Relaxed surfaces of HfC (Fm-3m)

Miller indices refer to the conventional cell with roughly a = 4.6 Å. A slab's termination, or an adsorbate's site, needn't be the most stable one. Unless it was free, the lattice is the bulk crystal's, which may come from another functional.

A (100) slab with C added as an adsorbate (C17Hf16), relaxed in RPBE with the first 16 atoms held:
33
Lattice="6.6162 0 0 0 6.6162 0 0 0 22.0175" pbc="T T F"
C 1.654 1.654 6.243
C 4.962 1.654 6.243
C 1.654 4.962 6.243
C 4.962 4.962 6.243
Hf 0 0 6.34
Hf 3.308 0 6.34
Hf 0 3.308 6.34
Hf 3.308 3.308 6.34
C 0 0 8.584
C 3.308 0 8.584
Hf 1.654 1.654 8.61
Hf 4.962 1.654 8.61
C 0 3.308 8.584
C 3.308 3.308 8.584
Hf 1.654 4.962 8.61
Hf 4.962 4.962 8.61
Hf 0 0.004 10.876
C 1.658 1.655 10.949
C 4.959 1.655 10.949
Hf 0 3.314 10.914
Hf 3.308 3.311 10.891
Hf 3.308 6.61 10.911
C 1.653 4.96 10.956
C 4.963 4.96 10.956
C 0 0.035 13.163
Hf 1.707 1.687 13.184
Hf 4.909 1.687 13.184
Hf 1.699 4.902 13.212
Hf 4.918 4.902 13.212
C 0 3.261 13.268
C 3.308 3.288 13.289
C 3.308 6.598 13.275
C 0 6.3 14.426

A (100) slab with C added as an adsorbate (C17Hf16), relaxed in RPBE with the first 16 atoms held:
33
Lattice="6.6162 0 0 0 6.6162 0 0 0 22.0175" pbc="T T F"
C 1.654 1.654 6.243
C 4.962 1.654 6.243
C 1.654 4.962 6.243
C 4.962 4.962 6.243
Hf 0 0 6.34
Hf 3.308 0 6.34
Hf 0 3.308 6.34
Hf 3.308 3.308 6.34
C 0 0 8.584
C 3.308 0 8.584
Hf 1.654 1.654 8.61
Hf 4.962 1.654 8.61
C 0 3.308 8.584
C 3.308 3.308 8.584
Hf 1.654 4.962 8.61
Hf 4.962 4.962 8.61
Hf 0 0 10.873
Hf 3.308 0 10.915
Hf 0 3.308 10.915
Hf 3.308 3.308 10.897
C 1.657 1.657 10.954
C 4.96 1.657 10.954
C 1.657 4.96 10.954
C 4.96 4.96 10.954
C 0 0 13.125
Hf 1.698 1.698 13.202
Hf 4.918 1.698 13.202
Hf 1.698 4.918 13.202
Hf 4.918 4.918 13.202
C 3.308 0 13.277
C 0 3.308 13.277
C 3.308 3.308 13.289
C 0 0 14.436
